Relaxed structures from a DFT study of these cases:
- Sn on Ga's site with added F near the interface of amorphous Al2O3 on amorphous InGaZnO4
- Sn on Ga's site near the interface of amorphous Al2O3 on amorphous InGaZnO4

They can include metastable forms and reference structures, such as a clean host or a free molecule. Learned potentials proposed many of the starting structures, and made any amorphous part.

A periodic cell (Al52FGa19In20O158SnZn20, charge +2), relaxed in HSE06:
271
Lattice="11 0 0 0 11 0 0 0 25.6374" pbc="T T T"
O 7.566 9.406 0.24
O 0.262 9.874 0.219
Ga 8.316 3.715 0.281
In 2.586 3.899 0.453
Zn 6.917 0.173 0.641
Zn 3.53 0.513 0.663
O 5.701 7.146 0.695
Ga 5.669 5.237 1.04
In 9.415 9.034 1.01
O 8.973 5.285 1.081
In 10.938 6.103 1.077
In 3.55 7.455 1.078
O 1.382 7.678 1.101
O 5.799 3.148 1.151
O 3.823 5.341 1.286
O 3.034 2.168 1.644
O 9.107 2.636 1.566
Zn 0.008 2.86 1.606
O 3.338 9.781 1.577
O 0.392 0.927 1.704
Zn 1.464 9.612 1.794
O 0.904 4.474 2.163
O 5.806 0.171 2.381
Ga 5.761 2.031 2.534
O 9.694 7.488 2.474
O 8.793 10.487 2.494
O 6.364 5.442 2.837
Zn 8.502 5.761 2.939
Ga 10.364 0.249 3.04
O 4.241 7.7 3.098
Ga 2.782 1.981 3.436
Zn 8.801 2.817 3.442
O 0.436 9.711 3.471
In 4.238 9.858 3.454
O 7.135 2.01 3.741
O 1.187 6.786 3.715
O 4.566 2.596 3.854
Ga 1.408 4.929 3.878
Ga 10.793 7.956 3.874
Zn 4.987 4.579 3.972
O 2.861 0.308 4.146
In 6.025 7.208 4.083
In 7.312 10.857 4.083
O 9.312 4.464 4.272
O 10.121 1.444 4.405
O 1.635 3.031 4.388
Zn 2.948 7.133 4.492
O 3.239 5.179 4.562
O 5.93 9.283 4.595
O 7.897 6.813 4.839
Zn 1.606 10.072 5.045
O 3.054 8.84 5.33
Ga 5.612 2.308 5.478
Zn 10.848 3.226 5.531
O 8.636 10.102 5.537
O 6.099 4.097 5.589
O 10.557 8.165 5.651
O 0.805 4.993 5.763
O 6.574 0.843 5.862
In 8.132 4.877 5.927
O 5.197 6.764 6.048
In 9.665 0.682 6.345
In 2.642 3.989 6.252
In 8.539 8.198 6.373
O 3.937 2.258 6.455
Zn 0.15 6.559 6.606
In 4.76 8.677 6.585
O 9.281 2.788 6.672
O 0.741 10.783 6.697
Zn 2.332 1.057 6.979
O 1.169 2.679 7.155
O 9.274 6.363 7.234
O 4.476 10.601 7.235
Zn 5.515 5.338 7.414
O 6.883 8.811 7.737
In 6.532 10.966 7.714
O 1.224 7.611 7.822
O 7.332 4.622 7.888
Ga 0.697 9.359 7.924
O 3.828 4.37 7.953
O 8.541 0.564 8.155
Ga 4.329 2.538 8.346
O 6.118 1.991 8.402
In 8.115 2.727 8.446
O 10.022 9.26 8.729
O 3.069 1.202 8.833
O 4.258 8.486 8.787
Zn 8.704 5.575 8.909
In 0.477 3.226 9.004
Ga 3.86 10.383 8.976
Zn 2.538 7.667 9.119
O 1.983 9.837 9.243
O 5.279 5.951 9.414
O 9.583 3.91 9.537
In 6.144 7.815 9.535
O 0.015 1.358 9.812
O 1.864 4.5 9.829
Ga 3.789 4.946 9.901
In 9.401 0.126 10.022
O 5.36 10.868 10.007
O 8.124 7.096 10.052
Ga 9.681 8.117 10.122
Zn 1.715 0.547 10.181
O 4.507 3.142 10.182
Zn 6.072 1.685 10.462
O 8.04 1.703 10.533
O 2.864 6.72 10.756
O 10.745 6.888 11.078
O 9.603 9.534 11.328
O 5.591 8.594 11.472
In 9.336 2.862 11.713
In 1.336 5.324 11.677
Ga 3.843 7.927 11.683
O 2.238 1.508 11.754
Ga 3.618 2.679 11.758
Zn 7.946 6.18 11.907
O 3.165 9.659 11.891
Zn 4.989 10.566 11.992
O 3.406 4.464 12.128
O 9.855 7.009 12.232
O 5.081 1.583 12.332
O 0.07 3.771 12.263
O 8.164 4.384 12.369
O 6.185 6.368 12.673
O 10.19 1.165 12.777
Ga 10.008 8.858 13.011
Ga 0.994 1.349 13.107
F 8.061 8.195 13.323
Zn 4.709 5.238 13.351
O 0.815 8.304 13.432
O 3.952 7.569 13.492
Sn 6.048 8.131 13.523
Ga 2.319 9.399 13.484
O 1.017 5.556 13.707
Ga 5.985 2.118 13.851
O 7.814 2.157 13.853
O 5.949 10.113 13.906
O 5.953 3.909 14.077
Al 0.182 4.045 14.114
Al 7.83 4.08 14.075
O 1.492 10.893 14.114
O 1.246 2.655 14.295
O 9.646 9.869 14.489
Al 0.765 6.982 14.628
In 9.325 0.982 14.768
O 9.53 3.896 14.797
O 7.533 5.593 15.082
O 3.108 9.236 15.17
O 5.321 1.418 15.429
O 4.192 5.71 15.361
O 10.225 7.188 15.428
O 5.761 7.594 15.447
Al 3.732 7.527 15.472
Al 6.128 10.834 15.576
O 2.07 6.81 15.732
O 3.14 3.412 15.9
Al 5.891 5.653 15.912
Al 1.969 10.438 15.855
Al 9.892 8.924 15.96
O 7.794 0.206 16.13
Al 1.473 2.535 16.096
O 0.719 4.277 16.093
Al 2.526 5.061 16.091
Al 8.707 6.452 16.109
O 10.582 1.87 16.289
O 2.312 1.025 16.389
O 8.321 8.212 16.445
Al 4.625 2.741 16.504
O 0.462 9.616 16.458
Al 9.867 3.534 16.638
O 5.799 4.069 16.836
O 5.562 9.725 16.812
Al 6.631 8.225 17.002
O 8.118 2.73 17.167
O 8.985 5.087 17.214
O 6.741 6.369 17.418
O 3.964 7.659 17.361
Al 7.908 1.066 17.709
Al 7.357 4.239 17.653
O 2.727 10.123 17.699
O 2.543 5.216 17.864
Al 4.221 9.305 17.887
O 4.312 1.923 18.004
O 1.537 2.57 18.092
Al 2.646 1.056 18.217
Al 0.97 9.533 18.189
Al 2.762 6.855 18.402
O 10.323 3.455 18.484
O 1.393 7.897 18.62
O 6.518 0.501 18.654
O 9.359 0.757 18.688
Al 10.91 1.773 18.738
Al 1.19 4.294 18.651
O 10.241 9.055 18.709
O 6.797 8.481 18.764
O 0.906 0.198 18.867
O 0.137 5.702 18.92
Al 9.487 4.99 19.243
Al 7.246 6.746 19.181
Al 10.71 7.39 19.344
O 7.516 4.661 19.355
O 8.973 6.772 19.367
Al 5.152 1.466 19.512
O 4.58 9.316 19.653
Al 9.489 10.295 19.694
Al 6.408 9.947 19.829
O 3.356 0.833 19.928
O 3.512 6.7 19.987
O 1.92 4.218 20.353
O 5.995 6.342 20.369
O 0.464 1.894 20.492
O 6.008 2.759 20.483
O 8.007 10.195 20.549
Al 0.994 0.17 20.76
Al 6.185 4.574 20.801
Al 4.893 7.724 20.765
O 5.594 0.312 20.903
O 2.062 9.709 20.854
O 9.809 4.642 20.965
Al 3.762 10.402 20.978
Al 2.99 5.44 21.091
O 0.12 7.416 21.061
O 10.444 10.389 21.122
Al 1.343 2.981 21.488
O 6.24 8.747 21.468
O 4.414 4.535 21.658
Al 6.624 1.615 21.83
Al 0.093 5.724 21.846
Al 1.679 8.13 21.793
O 3.65 8.244 22.01
O 1.87 6.253 22.178
Al 7.617 9.591 22.159
O 8.278 2.3 22.254
O 7.205 4.808 22.318
Al 8.883 4.15 22.397
O 2.721 2.412 22.499
O 1.024 0.433 22.559
O 0.495 3.96 22.645
O 3.883 10.893 22.773
Al 4.173 3.314 22.911
Al 10.623 10.209 22.892
O 7.016 0.068 23.038
O 9.078 9.033 22.999
O 5.624 2.33 23.14
O 9.798 5.876 23.105
Al 2.492 0.82 23.316
O 0.788 8.831 23.278
O 5.053 6.428 23.63
Al 4.16 7.889 23.641
Al 6.592 5.715 23.714
Al 9.286 7.41 23.745
Al 5.367 10.793 23.741
Al 8.698 1.669 23.868
O 10.002 0.495 24.188
O 9.329 3.491 24.198
O 7.596 7.112 24.205
Al 0.111 3.889 24.319
O 5.379 9.091 24.258
O 4.074 3.426 24.673
O 2.845 8.015 24.77
O 2.146 0.491 24.965
Al 5.721 2.586 25.016
Al 1.059 8.363 24.998
O 6.696 4.563 25.108
O 5.205 0.755 25.246
O 7.506 1.909 25.181
O 1.014 5.094 25.199
O 10.279 7.623 25.201
Al 6.55 8.153 25.202
O 0.608 2.54 25.327
Al 0.438 0.71 25.479

A periodic cell (Al52Ga20In20O158Zn20), relaxed in r2SCAN:
270
Lattice="11 0 0 0 11 0 0 0 25.6374" pbc="T T T"
O 7.585 9.477 0.212
O 0.292 9.914 0.244
Ga 8.318 3.744 0.314
In 2.585 3.935 0.502
Zn 6.972 0.248 0.698
Zn 3.579 0.521 0.687
O 5.718 7.187 0.674
In 9.419 9.08 1.039
Ga 5.704 5.293 1.073
O 8.976 5.32 1.101
In 3.585 7.501 1.085
O 1.399 7.716 1.139
O 5.861 3.22 1.175
In 10.958 6.136 1.173
O 3.85 5.372 1.331
O 9.108 2.649 1.603
O 3.34 9.808 1.618
O 3.103 2.18 1.651
Zn 0.01 2.884 1.661
O 0.422 0.957 1.754
Zn 1.463 9.633 1.854
O 0.946 4.472 2.17
O 5.814 0.275 2.351
O 8.777 10.604 2.433
O 9.632 7.537 2.524
Ga 5.773 2.108 2.571
O 6.377 5.542 2.867
Zn 8.432 5.809 2.952
Ga 10.351 0.29 3.077
O 4.268 7.676 3.104
Ga 2.818 1.999 3.443
Zn 8.835 2.873 3.492
O 0.376 9.712 3.5
In 4.239 9.859 3.52
O 1.026 6.683 3.702
O 7.146 2.089 3.812
O 4.567 2.669 3.889
Zn 4.93 4.689 3.95
Ga 1.31 4.841 3.985
Ga 10.717 7.955 3.968
In 7.351 10.912 4.107
O 2.885 0.349 4.215
O 9.354 4.541 4.242
O 1.553 2.97 4.294
Zn 2.847 7.077 4.272
In 6.012 7.302 4.29
O 10.066 1.44 4.484
O 6.007 9.37 4.457
O 3.161 5.147 4.614
O 7.908 6.864 4.988
O 2.893 8.797 5.13
Zn 1.55 10.165 5.058
O 8.742 10.04 5.445
Ga 5.685 2.437 5.492
O 6.145 4.243 5.493
Zn 0.113 2.887 5.63
O 10.619 8.065 5.765
O 6.527 0.883 5.906
O 0.806 4.875 5.922
In 8.278 4.953 5.951
O 5.006 6.82 6.108
In 9.735 0.523 6.468
In 2.722 4.063 6.491
O 4.128 2.367 6.601
In 8.642 8.212 6.56
O 0.752 10.694 6.746
Zn 0.23 6.497 6.78
In 3.789 8.251 6.937
Zn 2.756 0.915 7.036
O 9.676 2.639 7.011
O 1.462 2.436 7.115
Zn 5.631 5.351 7.284
O 4.071 10.358 7.303
O 9.337 6.263 7.411
In 6.275 10.806 7.619
O 7.379 4.356 7.742
O 1.667 7.654 7.675
O 6.984 8.807 7.705
Ga 0.782 9.291 7.963
O 8.388 0.386 8.103
O 4.014 4.521 8.08
In 8.011 2.497 8.505
O 6.029 1.811 8.633
Ga 4.373 2.686 8.568
O 10.063 8.989 8.618
In 0.112 3.113 8.696
Zn 8.392 5.455 9.028
O 4.094 8.278 9.032
O 3.333 1.137 9.096
O 5.942 6.082 9.185
Ga 3.799 10.181 9.239
O 1.887 9.802 9.422
O 10.857 1.194 9.526
In 6.233 8.134 9.514
O 1.557 4.173 9.579
Zn 2.164 7.514 9.628
O 9.259 3.736 9.709
O 5.639 10.341 9.765
In 9.347 10.878 9.921
Zn 1.613 0.717 9.983
Ga 4.668 5.239 10.191
O 8.266 7.006 10.216
Ga 9.949 7.851 10.15
O 4.592 3.399 10.341
Zn 6.076 1.132 10.536
O 0.422 6.862 10.545
O 8.001 1.368 10.618
O 3.243 6.361 10.775
O 9.795 9.38 11.243
In 1.5 5.048 11.421
O 2.153 1.479 11.632
Ga 3.619 2.563 11.714
In 9.155 2.713 11.722
O 6.175 8.24 11.683
O 3.694 9.342 11.869
O 5.505 5.842 11.96
Ga 7.338 6.625 11.98
Ga 4.373 7.447 11.968
O 5.051 1.422 12.169
O 10.753 3.907 12.252
O 8.103 4.849 12.374
O 3.032 4.073 12.546
Zn 9.906 5.734 12.492
Zn 5.398 10.022 12.515
O 10.223 1.055 12.712
O 8.919 7.343 12.858
Ga 1.031 1.201 13.038
Ga 9.965 8.9 13.01
Ga 2.501 9.123 13.328
O 0.738 8.322 13.387
Zn 4.48 4.88 13.503
O 0.682 5.643 13.54
O 3.424 7.344 13.508
O 7.941 2.268 13.589
Ga 6.067 1.829 13.713
O 5.951 3.703 13.919
O 1.692 10.747 13.907
O 6.36 10.825 13.89
Al 7.726 4.134 14.011
Al 0.148 4.026 14.134
O 1.094 2.553 14.231
O 9.536 9.879 14.477
Al 0.784 7.019 14.597
In 9.33 1.003 14.705
O 9.457 3.983 14.779
O 7.434 5.604 15.046
O 3.209 9.224 15.13
O 4.161 5.627 15.331
Al 3.795 7.505 15.362
O 5.409 1.544 15.499
O 10.268 7.211 15.473
O 5.661 7.564 15.477
O 2.064 6.779 15.713
Al 2.018 10.408 15.682
Al 6.226 10.981 15.654
O 3.095 3.387 15.862
Al 5.834 5.799 15.929
Al 9.877 8.94 15.946
Al 1.432 2.525 16.034
O 0.72 4.292 15.969
Al 8.697 6.479 15.997
Al 2.517 5.054 16.084
O 7.898 0.313 16.194
O 2.231 0.997 16.31
O 10.527 1.929 16.292
O 8.29 8.221 16.377
O 0.483 9.651 16.359
Al 4.636 2.815 16.47
Al 9.794 3.586 16.626
O 5.752 4.167 16.831
O 5.571 9.8 16.768
Al 6.583 8.251 16.879
O 8.086 2.854 17.179
O 8.995 5.174 17.183
O 3.937 7.666 17.364
O 6.767 6.367 17.451
Al 7.315 4.397 17.629
Al 7.933 1.194 17.74
O 2.743 10.165 17.68
Al 4.224 9.318 17.825
O 2.516 5.221 17.858
O 4.279 1.976 17.972
O 1.525 2.594 18.047
Al 2.638 1.068 18.147
Al 0.979 9.588 18.093
Al 2.73 6.883 18.372
O 10.333 3.518 18.467
O 6.52 0.586 18.631
O 1.372 7.953 18.579
O 10.224 9.118 18.632
O 9.358 0.855 18.737
Al 10.918 1.824 18.717
Al 1.177 4.316 18.667
O 6.788 8.553 18.681
O 0.894 0.227 18.839
O 0.141 5.75 18.934
Al 9.476 5.047 19.239
Al 7.251 6.857 19.156
Al 10.712 7.454 19.316
O 7.545 4.693 19.364
O 8.974 6.841 19.393
Al 5.132 1.536 19.479
O 4.581 9.361 19.623
Al 9.501 10.346 19.666
Al 6.409 10.004 19.765
O 3.329 0.89 19.908
O 3.475 6.742 19.973
O 5.988 6.398 20.33
O 1.919 4.242 20.362
O 0.476 1.935 20.477
O 6.001 2.812 20.473
O 8.009 10.223 20.512
Al 1.017 0.208 20.731
Al 4.873 7.772 20.732
Al 6.209 4.633 20.773
O 5.585 0.362 20.868
O 2.087 9.752 20.859
Al 3.781 10.472 20.947
O 9.824 4.685 20.962
O 0.137 7.479 21.041
Al 2.986 5.477 21.086
O 10.461 10.42 21.102
O 6.238 8.777 21.445
Al 1.343 3.007 21.505
O 4.419 4.589 21.654
Al 6.618 1.663 21.822
Al 0.093 5.779 21.835
Al 1.694 8.174 21.789
O 3.651 8.252 22.014
Al 7.616 9.625 22.128
O 1.862 6.283 22.185
O 8.287 2.342 22.257
O 7.219 4.864 22.305
Al 8.897 4.195 22.398
O 1.041 0.481 22.546
O 2.737 2.458 22.514
O 0.49 3.985 22.665
O 3.901 10.932 22.764
Al 4.181 3.381 22.927
Al 10.637 10.255 22.88
O 7.006 0.103 23.009
O 9.083 9.081 22.987
O 5.64 2.4 23.141
O 9.806 5.935 23.099
Al 2.51 0.857 23.322
O 0.795 8.872 23.288
O 5.049 6.438 23.634
Al 4.166 7.906 23.642
Al 6.604 5.755 23.714
Al 9.298 7.464 23.759
Al 5.377 10.824 23.752
Al 8.726 1.722 23.876
O 10.026 0.537 24.195
O 9.341 3.537 24.212
O 7.602 7.162 24.202
Al 0.124 3.937 24.349
O 5.378 9.119 24.257
O 4.082 3.478 24.697
O 2.848 8.046 24.776
O 2.175 0.53 24.98
Al 5.734 2.639 25.028
Al 1.062 8.395 25.019
O 6.715 4.603 25.101
O 5.221 0.805 25.239
O 7.526 1.95 25.188
O 1.014 5.159 25.223
O 10.285 7.663 25.228
Al 6.571 8.212 25.205
O 0.618 2.579 25.362
Al 0.468 0.745 25.513
